Relaxed structures from a DFT study of an adlayer of dmap on Ni-terminated δ-Ni2Si(100) (axes b < a < c)

They can include metastable forms and reference structures, such as a clean host or a free molecule. Learned potentials proposed many of the starting structures, and made any amorphous part.

A slab (C25H60N5Ni72O5Si36), relaxed in rev-vdW-DF2 with the first 48 atoms held:
203
Lattice="13.1821 0 0 -5.6624 11.904 0 0 0 27.5" pbc="T T F"
Ni -0.02 1.707 6
Ni 10.021 3.691 6
Ni 6.881 5.675 6
Ni 3.74 7.659 6
Ni 0.599 9.643 6
Ni -2.542 11.627 6
Ni 4.464 1.849 6.646
Ni 1.323 3.833 6.646
Ni -1.818 5.817 6.646
Ni 8.223 7.801 6.646
Ni 5.083 9.785 6.646
Ni 1.942 11.769 6.646
Si 8.826 1.8 6.872
Si 5.686 3.784 6.872
Si 2.545 5.768 6.872
Si -0.596 7.752 6.872
Si -3.737 9.736 6.872
Si 6.305 11.72 6.872
Si 2.235 1.8 7.232
Si -0.905 3.784 7.232
Si 9.136 5.768 7.232
Si 5.995 7.752 7.232
Si 2.854 9.736 7.232
Si -0.286 11.72 7.232
Ni 11.055 1.849 7.459
Ni 7.914 3.833 7.459
Ni 4.773 5.817 7.459
Ni 1.632 7.801 7.459
Ni -1.508 9.785 7.459
Ni -4.649 11.769 7.459
Ni 6.571 1.707 8.104
Ni 3.43 3.691 8.104
Ni 0.289 5.675 8.104
Ni -2.851 7.659 8.104
Ni 7.19 9.643 8.104
Ni 4.049 11.627 8.104
Ni 3.47 0.277 8.508
Ni 0.33 2.261 8.508
Ni 10.371 4.245 8.508
Ni 7.23 6.229 8.508
Ni 4.09 8.213 8.508
Ni 0.949 10.197 8.508
Ni 12.169 0.135 9.154
Ni 9.028 2.119 9.154
Ni 5.887 4.103 9.154
Ni 2.747 6.087 9.154
Ni -0.394 8.071 9.154
Ni -3.535 10.055 9.154
Si 7.804 0.176 9.284
Si 4.651 2.165 9.289
Si -1.618 6.122 9.301
Si 1.52 4.147 9.357
Si 8.428 8.119 9.367
Si 5.285 10.11 9.367
Si 1.157 0.121 9.808
Si 11.245 2.127 9.781
Si 8.107 4.119 9.78
Si 4.957 6.11 9.774
Si 1.819 8.07 9.776
Si -1.34 10.082 9.77
Ni 5.556 0.111 9.872
Ni 2.405 2.077 9.905
Ni -0.713 4.074 9.924
Ni 9.322 6.05 9.931
Ni 6.196 8.067 9.899
Ni 3.03 10.021 9.899
Ni 6.904 2.23 10.519
Ni 10.026 0.197 10.565
Ni 3.709 4.207 10.569
Ni 0.654 6.173 10.561
Ni -2.557 8.158 10.555
Ni 7.493 10.147 10.711
Ni 6.946 5.758 11.013
Ni 3.793 7.74 10.997
Ni 0.655 9.68 10.997
Ni -2.57 11.713 11.023
Ni 0.06 1.762 11.065
Ni 10.079 3.766 11.05
Ni 4.429 1.8 11.505
Ni -1.781 5.788 11.527
Ni 1.899 11.78 11.504
Ni 1.291 3.81 11.616
Ni 8.226 7.769 11.628
Ni 5.031 9.755 11.616
Si 5.658 3.747 11.969
Si -0.6 7.74 11.984
Si 8.792 1.766 12.104
Ni -1.532 9.817 12.142
Ni 11.057 1.786 12.16
Ni 7.881 3.811 12.217
Ni 4.773 5.826 12.182
Ni 1.64 7.687 12.219
Si 5.989 7.739 12.201
Si -3.807 9.647 12.241
Si 2.807 9.827 12.232
Si -0.29 11.702 12.203
Si 2.264 1.867 12.28
Si 2.525 5.624 12.29
Si 9.261 5.827 12.316
Si 6.216 11.584 12.297
Ni -4.712 11.698 12.346
Si -0.962 3.72 12.354
Ni 6.527 1.682 12.83
Ni 0.254 5.681 12.918
Ni -2.723 7.708 12.946
Ni 3.567 3.654 12.972
Ni 3.95 11.675 12.955
Ni 7.065 9.516 13.221
O 2.236 9.068 13.675
O 1.779 1.181 13.804
O 8.934 5.063 13.81
O -0.784 4.323 14.041
H 3.591 0.391 14.454
H 5.4 1.533 14.547
H 4.13 8.958 14.533
H 6.138 3.187 14.65
H 0.702 3.082 14.719
H -0.448 6.924 14.795
C 2.702 0.904 14.874
N 4.04 3.112 14.944
H 8.178 6.665 14.91
C 3.073 9.049 14.853
H 7.439 0.837 14.986
N -2.485 7.509 14.965
H -0.725 8.672 14.955
O 7.021 8.943 15.04
N 3.518 11.563 14.988
H 8.963 1.759 15.095
C 5.382 2.512 15.076
C 8.825 5.78 15.058
H 2.677 6.972 15.061
H 10.988 0.679 15.188
C -0.079 3.713 15.166
H -2.25 5.434 15.196
H 5.493 10.827 15.157
H 4.82 5.053 15.264
H 1.103 5.49 15.341
C -1.056 7.684 15.304
H -2.76 9.554 15.254
H -4.178 11.094 15.296
C 8.441 0.856 15.437
H 8.913 8.61 15.393
C 10.223 6.21 15.515
H 1.734 10.559 15.492
C 4.881 11.649 15.538
C 3.081 2.194 15.605
H 11.111 3.028 15.577
H 3.087 4.88 15.613
C -3.195 8.62 15.624
C 2.819 10.376 15.557
C 4.058 4.389 15.698
C 2.677 7.863 15.705
C 1.972 0.004 15.847
H -0.828 1.771 15.753
H 2.161 2.754 15.793
H 7.158 4.61 15.765
C -1.064 2.83 15.976
H 8.745 3.856 16.015
C 0.527 4.824 16.001
C 8.2 4.81 16.045
H 5.622 2.329 16.144
H 1.664 7.994 16.118
H 6.41 6.845 16.154
H 5.327 9.226 16.227
C 6.406 8.981 16.3
H 1.188 0.573 16.366
H -0.915 7.607 16.401
H 8.358 0.868 16.544
H -0.249 5.396 16.52
H 3.395 7.699 16.525
H 3.503 1.915 16.594
H -2.936 6.285 16.623
H 3.09 10.301 16.63
H -3.01 11.485 16.602
H 4.855 11.636 16.648
H -3.042 8.558 16.724
H 7.105 11.004 16.66
H 4.282 4.2 16.766
H 1.2 4.429 16.774
C 6.464 7.587 16.965
H 8.219 5.204 17.071
C 7.095 10.039 17.177
N -1.082 3.074 17.423
H 8.139 9.745 17.36
H 10.022 3.366 17.543
H 7.46 7.467 17.459
H 0.951 2.565 17.702
H 5.88 5.226 17.829
N 5.376 7.264 17.902
H 10.536 1.712 18.004
C 10.812 2.791 18.038
H -0.191 1.252 18.116
C -0.037 2.356 18.135
H 6.608 10.175 18.152
H 4.719 9.206 18.407
C 5.657 6.004 18.569
C 5.05 8.278 18.891
H 10.842 3.092 19.097
H -0.018 2.678 19.188
H 4.784 5.687 19.161
H 6.533 6.076 19.258
H 4.217 7.908 19.509
H 5.897 8.518 19.574

A slab (C25H60N5Ni72O5Si36), relaxed in rev-vdW-DF2 with the first 48 atoms held:
203
Lattice="13.1821 0 0 -5.6624 11.904 0 0 0 27.5" pbc="T T F"
Ni -0.02 1.707 6
Ni 10.021 3.691 6
Ni 6.881 5.675 6
Ni 3.74 7.659 6
Ni 0.599 9.643 6
Ni -2.542 11.627 6
Ni 4.464 1.849 6.646
Ni 1.323 3.833 6.646
Ni -1.818 5.817 6.646
Ni 8.223 7.801 6.646
Ni 5.083 9.785 6.646
Ni 1.942 11.769 6.646
Si 8.826 1.8 6.872
Si 5.686 3.784 6.872
Si 2.545 5.768 6.872
Si -0.596 7.752 6.872
Si -3.737 9.736 6.872
Si 6.305 11.72 6.872
Si 2.235 1.8 7.232
Si -0.905 3.784 7.232
Si 9.136 5.768 7.232
Si 5.995 7.752 7.232
Si 2.854 9.736 7.232
Si -0.286 11.72 7.232
Ni 11.055 1.849 7.459
Ni 7.914 3.833 7.459
Ni 4.773 5.817 7.459
Ni 1.632 7.801 7.459
Ni -1.508 9.785 7.459
Ni -4.649 11.769 7.459
Ni 6.571 1.707 8.104
Ni 3.43 3.691 8.104
Ni 0.289 5.675 8.104
Ni -2.851 7.659 8.104
Ni 7.19 9.643 8.104
Ni 4.049 11.627 8.104
Ni 3.47 0.277 8.508
Ni 0.33 2.261 8.508
Ni 10.371 4.245 8.508
Ni 7.23 6.229 8.508
Ni 4.09 8.213 8.508
Ni 0.949 10.197 8.508
Ni 12.169 0.135 9.154
Ni 9.028 2.119 9.154
Ni 5.887 4.103 9.154
Ni 2.747 6.087 9.154
Ni -0.394 8.071 9.154
Ni -3.535 10.055 9.154
Si 7.809 0.173 9.287
Si 4.641 2.166 9.304
Si -1.617 6.128 9.318
Si 1.52 4.143 9.388
Si 8.412 8.119 9.369
Si 5.287 10.088 9.372
Si 4.958 6.114 9.743
Si 1.175 0.153 9.774
Si 11.248 2.136 9.773
Si 8.097 4.127 9.777
Si 1.816 8.074 9.779
Si -1.329 10.073 9.78
Ni 5.56 0.119 9.857
Ni -0.708 4.084 9.939
Ni 9.32 6.064 9.924
Ni 3.038 10.018 9.91
Ni 2.401 2.072 9.954
Ni 6.173 8.031 9.965
Ni 6.9 2.237 10.525
Ni 3.704 4.174 10.542
Ni 7.487 10.121 10.533
Ni 10.049 0.182 10.571
Ni 0.639 6.195 10.578
Ni -2.551 8.159 10.569
Ni 10.067 3.791 11.013
Ni 6.969 5.761 11.029
Ni 3.767 7.773 11.019
Ni 0.655 9.663 11.02
Ni -2.518 11.702 11.022
Ni 0.017 1.807 11.091
Ni 4.418 1.838 11.543
Ni -1.806 5.8 11.548
Ni 1.898 11.699 11.498
Ni 8.196 7.783 11.633
Ni 5.072 9.733 11.642
Ni 1.309 3.77 11.66
Si 8.761 1.737 12.001
Si 5.661 3.735 12.017
Ni 4.772 5.836 12.035
Si -0.634 7.704 12.146
Si -0.32 11.705 12.149
Ni -4.698 11.757 12.115
Ni 11.002 1.846 12.16
Ni 7.884 3.781 12.243
Si 2.502 5.678 12.159
Si -3.755 9.697 12.189
Ni -1.503 9.784 12.178
Si 6.201 11.685 12.243
Si 9.218 5.83 12.303
Ni 1.612 7.73 12.268
Si 2.895 9.756 12.297
Si -0.963 3.752 12.362
Si 2.287 1.805 12.454
Si 6.037 7.718 12.507
Ni 6.529 1.65 12.822
Ni 0.259 5.681 12.939
Ni 7.216 9.714 12.873
Ni 3.545 3.777 12.953
Ni -2.816 7.705 12.965
Ni 3.913 11.7 12.974
O 8.921 4.913 13.738
O 2.546 8.943 13.81
O 2.22 1.272 14.093
O -0.791 4.309 14.071
O 5.984 7.245 14.191
H 4.283 1.392 14.284
H 7.587 1.639 14.519
H 5.355 10.068 14.502
H 6.593 0.116 14.604
H 0.921 9.949 14.611
H -0.806 1.732 14.808
H 0.936 3.428 14.791
H 5.737 4.692 14.767
H 7.045 9.553 14.843
C 3.383 1.322 14.933
H 5.774 2.916 14.934
C 1.874 9.492 14.95
N 3.847 3.772 15.031
H 7.867 6.122 15.04
N -2.911 7.527 15.001
H -2.149 11.095 15.041
N 3.011 11.784 14.973
C 7.43 0.669 15.05
C 8.74 5.449 15.059
H 3.798 5.872 15.101
H -0.83 7.279 15.106
H 9.817 1.612 15.221
C -0.059 3.711 15.17
H 2.214 5.096 15.24
H -2.324 5.524 15.166
H 4.398 8.044 15.239
H 8.278 8.134 15.161
H -1.381 8.969 15.196
H -3.724 9.463 15.219
C 5.982 9.486 15.192
C 5.297 3.837 15.298
H 1.193 7.499 15.313
C 5.504 8.04 15.275
C 3.259 5.025 15.545
C 10.021 6.153 15.501
C -1.594 7.943 15.522
C -3.93 8.437 15.547
C -0.772 2.447 15.647
H 7.766 3.595 15.572
C 3.508 0.041 15.74
H 0.469 0.147 15.686
H 10.657 0.109 15.665
C 9.701 0.637 15.709
C 2.763 10.502 15.671
C 3.312 2.59 15.774
H 11.366 2.722 15.891
H 0.418 5.697 15.889
C 1.593 8.337 15.9
H 3.727 10.024 15.882
C 8.497 4.284 16.008
H 7.184 0.901 16.108
H 2.264 2.76 16.058
H 9.432 3.728 16.179
H 5.957 9.967 16.18
H 4.458 0.038 16.301
C 0.046 4.743 16.283
H 5.474 3.936 16.39
H 2.524 8.006 16.384
H -2.979 11.816 16.454
H 10.028 6.198 16.613
H 5.566 6.332 16.599
C 5.922 7.374 16.6
H -1.583 7.886 16.632
C 0.081 0.402 16.683
H 3.892 2.477 16.712
H -0.936 4.927 16.742
H 3.336 5.063 16.652
H 7.021 7.325 16.661
H -3.929 8.392 16.658
H 0.873 8.62 16.682
H 2.295 10.728 16.655
H 9.404 0.783 16.771
N -0.093 1.841 16.802
H 6.653 11.753 16.856
H 8.12 4.641 16.979
H 0.738 4.397 17.064
H 0.796 0.052 17.446
N 5.388 8.098 17.764
H 3.645 6.931 17.921
H 7.095 9.309 18.004
C -0.715 2.154 18.081
H 11.457 1.692 18.182
H -0.823 3.236 18.218
C 4.461 7.304 18.554
C 6.433 8.666 18.601
H -0.087 1.768 18.899
H 4.95 6.425 19.037
H 7.063 7.886 19.089
H 4.02 7.926 19.347
H 5.982 9.284 19.393

A slab (C25H60N5Ni72O5Si36), relaxed in rev-vdW-DF2 with the first 48 atoms held:
203
Lattice="13.1821 0 0 -5.6624 11.904 0 0 0 27.5" pbc="T T F"
Ni -0.02 1.707 6
Ni 10.021 3.691 6
Ni 6.881 5.675 6
Ni 3.74 7.659 6
Ni 0.599 9.643 6
Ni -2.542 11.627 6
Ni 4.464 1.849 6.646
Ni 1.323 3.833 6.646
Ni -1.818 5.817 6.646
Ni 8.223 7.801 6.646
Ni 5.083 9.785 6.646
Ni 1.942 11.769 6.646
Si 8.826 1.8 6.872
Si 5.686 3.784 6.872
Si 2.545 5.768 6.872
Si -0.596 7.752 6.872
Si -3.737 9.736 6.872
Si 6.305 11.72 6.872
Si 2.235 1.8 7.232
Si -0.905 3.784 7.232
Si 9.136 5.768 7.232
Si 5.995 7.752 7.232
Si 2.854 9.736 7.232
Si -0.286 11.72 7.232
Ni 11.055 1.849 7.459
Ni 7.914 3.833 7.459
Ni 4.773 5.817 7.459
Ni 1.632 7.801 7.459
Ni -1.508 9.785 7.459
Ni -4.649 11.769 7.459
Ni 6.571 1.707 8.104
Ni 3.43 3.691 8.104
Ni 0.289 5.675 8.104
Ni -2.851 7.659 8.104
Ni 7.19 9.643 8.104
Ni 4.049 11.627 8.104
Ni 3.47 0.277 8.508
Ni 0.33 2.261 8.508
Ni 10.371 4.245 8.508
Ni 7.23 6.229 8.508
Ni 4.09 8.213 8.508
Ni 0.949 10.197 8.508
Ni 12.169 0.135 9.154
Ni 9.028 2.119 9.154
Ni 5.887 4.103 9.154
Ni 2.747 6.087 9.154
Ni -0.394 8.071 9.154
Ni -3.535 10.055 9.154
Si 7.804 0.176 9.284
Si 4.651 2.165 9.289
Si -1.618 6.122 9.302
Si 1.52 4.147 9.357
Si 8.428 8.119 9.369
Si 5.285 10.11 9.367
Si 1.157 0.121 9.808
Si 11.246 2.128 9.78
Si 8.107 4.119 9.78
Si 4.957 6.11 9.774
Si 1.82 8.07 9.776
Si -1.34 10.082 9.77
Ni 5.556 0.111 9.872
Ni 2.405 2.078 9.905
Ni -0.712 4.074 9.925
Ni 9.322 6.05 9.933
Ni 6.196 8.066 9.899
Ni 3.03 10.021 9.9
Ni 6.904 2.229 10.519
Ni 10.027 0.197 10.565
Ni 3.71 4.208 10.57
Ni 0.655 6.173 10.562
Ni -2.556 8.158 10.554
Ni 7.493 10.146 10.71
Ni 6.947 5.759 11.014
Ni 3.794 7.74 10.998
Ni 0.657 9.681 10.998
Ni -2.569 11.714 11.022
Ni 0.062 1.764 11.064
Ni 10.081 3.767 11.05
Ni 4.431 1.8 11.506
Ni -1.779 5.788 11.528
Ni 1.901 11.781 11.505
Ni 1.293 3.81 11.617
Ni 8.227 7.768 11.63
Ni 5.032 9.754 11.616
Si 5.66 3.748 11.971
Si -0.597 7.741 11.982
Si 8.794 1.767 12.103
Ni -1.531 9.819 12.14
Ni 11.06 1.787 12.159
Ni 7.884 3.812 12.214
Ni 4.774 5.826 12.184
Ni 1.642 7.689 12.221
Si 5.991 7.74 12.202
Si -3.807 9.648 12.241
Si 2.808 9.828 12.236
Si -0.288 11.703 12.203
Si 2.265 1.867 12.28
Si 2.526 5.625 12.291
Si 9.264 5.826 12.32
Si 6.217 11.583 12.295
Ni -4.712 11.698 12.342
Si -0.958 3.72 12.357
Ni 6.53 1.683 12.83
Ni 0.254 5.682 12.918
Ni -2.72 7.711 12.945
Ni 3.568 3.652 12.973
Ni 3.955 11.677 12.955
Ni 7.065 9.516 13.224
O 2.241 9.074 13.683
O 1.775 1.183 13.803
O 8.949 5.063 13.816
O -0.782 4.322 14.045
H 3.576 0.377 14.462
H 5.397 1.518 14.546
H 4.141 8.964 14.532
H 0.707 3.086 14.725
H 6.141 3.17 14.651
H -0.436 6.952 14.792
C 2.691 0.9 14.877
N 4.042 3.102 14.945
H 8.188 6.658 14.923
H -0.726 8.698 14.95
C 3.085 9.057 14.856
H 7.462 0.849 14.992
N -2.478 7.522 14.964
O 7.024 8.958 15.049
N 3.539 11.57 14.989
H 8.989 1.767 15.091
C 5.382 2.496 15.076
C 8.844 5.779 15.065
H 2.692 6.98 15.069
H 11.013 0.681 15.177
C -0.07 3.722 15.172
H -2.229 5.449 15.193
H 5.512 10.827 15.162
H 4.837 5.035 15.268
H 1.113 5.502 15.315
C -1.049 7.708 15.3
H -2.767 9.566 15.25
H -4.206 11.099 15.299
C 8.466 0.866 15.438
H 8.914 8.612 15.392
C -2.941 6.221 15.515
H 1.754 10.572 15.5
C 4.904 11.655 15.536
C 3.08 2.188 15.606
H 11.122 3.051 15.611
H 3.101 4.878 15.608
C -3.195 8.629 15.622
C 2.838 10.385 15.561
C 4.067 4.379 15.698
C 2.693 7.872 15.712
C 1.947 0.009 15.849
H -0.823 1.787 15.784
H 2.163 2.753 15.795
H 7.2 4.578 15.774
C -1.05 2.85 16
H 8.803 3.859 16.029
C 0.543 4.843 15.988
H 5.622 2.31 16.144
C 8.237 4.801 16.056
H 6.414 6.841 16.13
H 1.68 8.003 16.127
H 5.328 9.221 16.241
C 6.408 8.975 16.31
H 1.163 0.586 16.359
H -0.907 7.634 16.398
H 8.389 0.881 16.546
H -0.229 5.422 16.507
H 3.412 7.709 16.53
H 3.501 1.906 16.595
H -2.914 6.295 16.623
H 3.113 10.309 16.633
H -3.044 11.489 16.611
H 4.878 11.652 16.646
H -3.039 8.57 16.721
H 7.105 10.994 16.704
H 4.284 4.189 16.767
H 1.223 4.459 16.761
C 6.472 7.57 16.952
H 8.248 5.199 17.08
C 7.096 10.02 17.204
N -1.052 3.105 17.446
H 7.472 7.446 17.436
H 8.139 9.725 17.384
H 10.049 3.373 17.588
H 0.989 2.614 17.705
H 5.914 5.195 17.794
N 5.394 7.229 17.894
H 10.59 1.726 18.047
H -0.138 1.297 18.143
C 10.853 2.809 18.076
C 0.008 2.402 18.151
H 6.607 10.139 18.181
H 4.724 9.158 18.427
C 5.69 5.963 18.544
C 5.065 8.227 18.898
H 10.891 3.112 19.133
H 4.825 5.633 19.14
H 0.036 2.732 19.2
H 6.572 6.035 19.226
H 4.239 7.843 19.516
H 5.915 8.465 19.578

A slab (C25H60N5Ni72O5Si36), relaxed in rev-vdW-DF2 with the first 48 atoms held:
203
Lattice="13.1821 0 0 -5.6624 11.904 0 0 0 27.5" pbc="T T F"
Ni -0.02 1.707 6
Ni 10.021 3.691 6
Ni 6.881 5.675 6
Ni 3.74 7.659 6
Ni 0.599 9.643 6
Ni -2.542 11.627 6
Ni 4.464 1.849 6.646
Ni 1.323 3.833 6.646
Ni -1.818 5.817 6.646
Ni 8.223 7.801 6.646
Ni 5.083 9.785 6.646
Ni 1.942 11.769 6.646
Si 8.826 1.8 6.872
Si 5.686 3.784 6.872
Si 2.545 5.768 6.872
Si -0.596 7.752 6.872
Si -3.737 9.736 6.872
Si 6.305 11.72 6.872
Si 2.235 1.8 7.232
Si -0.905 3.784 7.232
Si 9.136 5.768 7.232
Si 5.995 7.752 7.232
Si 2.854 9.736 7.232
Si -0.286 11.72 7.232
Ni 11.055 1.849 7.459
Ni 7.914 3.833 7.459
Ni 4.773 5.817 7.459
Ni 1.632 7.801 7.459
Ni -1.508 9.785 7.459
Ni -4.649 11.769 7.459
Ni 6.571 1.707 8.104
Ni 3.43 3.691 8.104
Ni 0.289 5.675 8.104
Ni -2.851 7.659 8.104
Ni 7.19 9.643 8.104
Ni 4.049 11.627 8.104
Ni 3.47 0.277 8.508
Ni 0.33 2.261 8.508
Ni 10.371 4.245 8.508
Ni 7.23 6.229 8.508
Ni 4.09 8.213 8.508
Ni 0.949 10.197 8.508
Ni 12.169 0.135 9.154
Ni 9.028 2.119 9.154
Ni 5.887 4.103 9.154
Ni 2.747 6.087 9.154
Ni -0.394 8.071 9.154
Ni -3.535 10.055 9.154
Si 7.812 0.174 9.286
Si 4.643 2.169 9.3
Si -1.616 6.125 9.305
Si 8.412 8.117 9.349
Si 1.521 4.144 9.379
Si 5.285 10.094 9.369
Ni 5.56 0.123 9.845
Si 1.167 0.153 9.781
Si 11.246 2.127 9.781
Si 8.096 4.12 9.782
Si 4.959 6.112 9.756
Si 1.817 8.074 9.778
Si -1.329 10.074 9.778
Ni 2.402 2.077 9.944
Ni -0.709 4.08 9.929
Ni 9.321 6.056 9.911
Ni 3.035 10.016 9.908
Ni 6.173 8.036 9.957
Ni 6.9 2.234 10.535
Ni 3.72 4.19 10.547
Ni 7.484 10.126 10.536
Ni 10.041 0.185 10.582
Ni 0.639 6.193 10.575
Ni -2.548 8.153 10.56
Ni 10.066 3.777 11.02
Ni 6.959 5.74 11.035
Ni 3.772 7.762 11.034
Ni 0.655 9.662 11.02
Ni -2.539 11.696 11.022
Ni 0.022 1.794 11.098
Ni 4.407 1.835 11.533
Ni -1.797 5.8 11.533
Ni 1.893 11.704 11.492
Ni 1.297 3.774 11.643
Ni 8.195 7.756 11.589
Ni 5.059 9.757 11.632
Si 8.757 1.73 12.046
Si 5.653 3.723 12.052
Si 2.51 5.675 12.14
Ni 4.781 5.832 12.107
Si -0.635 7.698 12.139
Si -3.76 9.678 12.138
Ni -4.723 11.722 12.146
Si -0.337 11.703 12.12
Ni 11.006 1.82 12.177
Ni -1.508 9.778 12.175
Si -0.979 3.753 12.339
Ni 7.88 3.775 12.253
Si 9.231 5.808 12.286
Ni 1.608 7.721 12.26
Si 2.877 9.757 12.294
Si 6.19 11.647 12.3
Si 2.257 1.794 12.416
Si 5.975 7.723 12.424
Ni 6.513 1.644 12.825
Ni 3.518 3.752 12.939
Ni 0.273 5.671 12.944
Ni -2.823 7.698 12.95
Ni 7.222 9.641 12.889
Ni 3.89 11.686 13.005
O 8.933 4.91 13.739
O 2.521 8.907 13.789
O -0.806 4.329 14.043
O 2.164 1.239 14.051
O 6.431 8.109 14.135
H 4.223 1.36 14.292
H 7.305 1.533 14.511
H 0.742 11.831 14.534
H 11.861 1.803 14.648
H 0.838 9.777 14.624
H 5.61 4.712 14.791
C 3.305 1.29 14.917
H 0.686 3.16 14.876
H 7.842 6.241 14.892
C 1.825 9.387 14.946
H 5.865 10.628 14.896
C 7.18 0.532 15.014
H 5.687 2.953 15.027
N 3.739 3.753 15.012
C 8.671 5.523 15.012
N -2.909 7.545 14.99
H 4.584 8.529 14.986
H -2.149 11.073 15.035
N 2.818 11.747 14.999
H 2.04 4.995 15.112
H 3.583 5.854 15.074
H -0.838 7.192 15.1
H 8.311 8.283 15.135
C -0.277 3.603 15.181
H -2.403 5.529 15.226
H -1.311 8.908 15.178
H -3.609 9.525 15.187
H 9.437 1.665 15.335
C 5.171 3.87 15.342
H 1.26 7.35 15.296
C 5.646 8.522 15.286
C 11.899 2.495 15.515
H 7.633 3.701 15.507
C 3.066 4.976 15.488
C 9.951 6.194 15.509
C -1.572 7.895 15.509
C -3.879 8.518 15.524
H 10.915 2.986 15.565
C 3.4 0.013 15.733
C 3.211 2.566 15.745
C 6.086 9.913 15.705
C 2.639 10.449 15.68
H 10.396 0.252 15.829
H 0.431 0.611 15.826
C 9.392 0.675 15.801
C 1.647 8.198 15.879
H 7.168 9.949 15.892
H 3.629 10.038 15.898
H 2.159 2.747 15.99
C 8.298 4.421 15.995
H 0.342 5.509 16.027
H 6.872 0.746 16.061
H 5.35 6.552 16.115
H 9.196 3.878 16.327
H 2.617 7.913 16.313
H 4.283 0.042 16.392
H 5.3 4.014 16.435
C -0.111 4.564 16.353
C 5.844 7.486 16.412
H -3.154 11.745 16.353
H 6.923 7.256 16.508
H 3.069 5.016 16.595
H 9.911 6.263 16.619
H -1.566 7.846 16.619
H -3.879 8.482 16.635
H 5.566 10.23 16.621
N 12.091 1.723 16.726
H 3.763 2.466 16.701
H 0.951 8.428 16.7
H 2.144 10.634 16.659
H 9.014 0.776 16.842
C 0.126 0.956 16.825
H -1.08 4.796 16.816
H 7.8 4.836 16.885
H 0.537 4.125 17.128
H 0.973 1.53 17.268
H -0.032 0.076 17.476
N 5.307 7.934 17.709
H 10.683 2.798 17.845
H 3.7 6.578 17.799
C 11.618 2.238 17.99
H 6.917 9.251 18.085
C 4.558 6.898 18.403
H -0.842 2.906 18.512
H 5.174 5.998 18.638
C 6.353 8.454 18.582
H 11.408 1.395 18.672
H 7.077 7.66 18.883
H 4.173 7.299 19.352
H 5.902 8.87 19.496
